Relaxed structures: C2/c SnNb2O6(100) on P63/mmc InGaO3(0001)

2 cells of SnNb2O6(100) on 6 of InGaO3(0001), with [001] along [01-10]; the film is strained by +3.6% and +2.2% in the plane and −2.1% along its normal. The learned potential PET-MAD placed the film on the substrate, for up to three pairs of terminations. DFT then relaxed up to 6 Å on each side of the interface, with the rest of the substrate held and the rest of the film rigid, and the same atoms of each slab alone.

The strained slab of C2/c SnNb2O6(100) alone (24 Nb, 72 O and 12 Sn atoms), relaxed in r2SCAN+rVV10:
108
Lattice="-4.9823 -2.8765 0 4.9823 -8.6296 0 0 0 38.4" pbc="T T F"
Sn 0.393 -6.71 7.118
Sn -2.098 -2.395 7.118
O 1.213 -10.07 7.945
O -1.278 -5.755 7.945
O 1.462 -5.067 7.871
O -1.029 -0.752 7.871
O 1.47 -7.41 8.936
O -1.021 -3.095 8.936
O -0.994 -8.586 8.984
O -3.485 -4.272 8.985
Nb 0.97 -9.162 9.507
Nb 2.249 -5.429 9.483
Nb -1.521 -4.848 9.507
Nb -0.242 -1.114 9.483
O -0.157 -10.826 10.31
O -2.648 -6.511 10.31
O 2.58 -9.821 10.352
O 0.089 -5.507 10.352
O 2.482 -6.464 11.311
O -0.009 -2.15 11.311
O 0.242 -8.328 11.377
O -2.249 -4.013 11.377
Nb 4.076 -7.245 12.177
Nb 0.353 -6.566 12.165
Nb 1.584 -2.93 12.177
Nb -2.138 -2.251 12.165
O 1.087 -10.639 12.645
O 3.373 -8.862 12.631
O -1.404 -6.324 12.645
O 0.882 -4.547 12.631
O -0.883 -9.181 13.813
O 1.147 -7.003 13.806
O -3.374 -4.867 13.813
O -1.344 -2.688 13.806
Sn 1.116 -8.79 15.016
Sn 2.574 -5.401 15.042
Sn -1.375 -4.475 15.016
Sn 0.083 -1.086 15.042
O -0.421 -7.893 16.238
O 2.53 -7.195 16.24
O -2.912 -3.578 16.238
O 0.039 -2.881 16.24
O 0.105 -10.751 17.4
O 2.795 -9.648 17.414
O -2.387 -6.436 17.4
O 0.304 -5.333 17.414
Nb 3.339 -7.656 17.869
Nb -0.375 -6.962 17.888
Nb 0.848 -3.342 17.869
Nb -2.866 -2.647 17.888
O -1.582 -8.749 18.691
O 1.189 -7.802 18.677
O -4.073 -4.434 18.691
O -1.302 -3.487 18.677
O 1.39 -10.564 19.717
O 3.607 -8.629 19.728
O -1.102 -6.249 19.717
O 1.116 -4.314 19.728
Nb 1.457 -8.774 20.54
Nb 2.679 -5.154 20.526
Nb -1.034 -4.459 20.54
Nb 0.188 -0.839 20.526
O -0.293 -8.559 21.005
O 1.993 -6.782 20.991
O -2.784 -4.244 21.005
O -0.498 -2.468 20.991
O 2.258 -9.238 22.166
O -2.263 -7.102 22.173
O -0.234 -4.923 22.166
O -4.754 -2.787 22.173
Sn 3.685 -7.636 23.402
Sn -0.264 -6.711 23.376
Sn 1.194 -3.321 23.402
Sn -2.755 -2.396 23.376
O 0.69 -10.128 24.598
O -1.801 -5.813 24.598
O 1.149 -5.116 24.6
O -1.342 -0.801 24.6
O -1.276 -8.671 25.76
O 1.415 -7.568 25.774
O -3.767 -4.356 25.76
O -1.076 -3.253 25.774
Nb 0.736 -9.197 26.248
Nb 1.959 -5.577 26.229
Nb -1.755 -4.882 26.248
Nb -0.533 -1.262 26.229
O 4.546 -8.123 27.031
O 2.055 -3.808 27.031
O 2.306 -9.978 27.097
O -0.185 -5.664 27.097
O -0.034 -8.501 28.098
O 2.212 -6.638 28.054
O -2.525 -4.186 28.098
O -0.279 -2.323 28.054
Nb 3.821 -7.298 28.904
Nb 0.058 -6.709 28.938
Nb 1.33 -2.984 28.904
Nb -2.434 -2.394 28.938
O 0.813 -10.725 29.417
O -1.678 -6.411 29.417
O 3.331 -9.048 29.477
O 0.84 -4.733 29.477
O 3.565 -6.383 30.461
O 1.074 -2.068 30.461
O 0.815 -7.082 30.558
O -1.676 -2.768 30.558
Sn 1.898 -5.445 31.316
Sn -0.593 -1.13 31.316
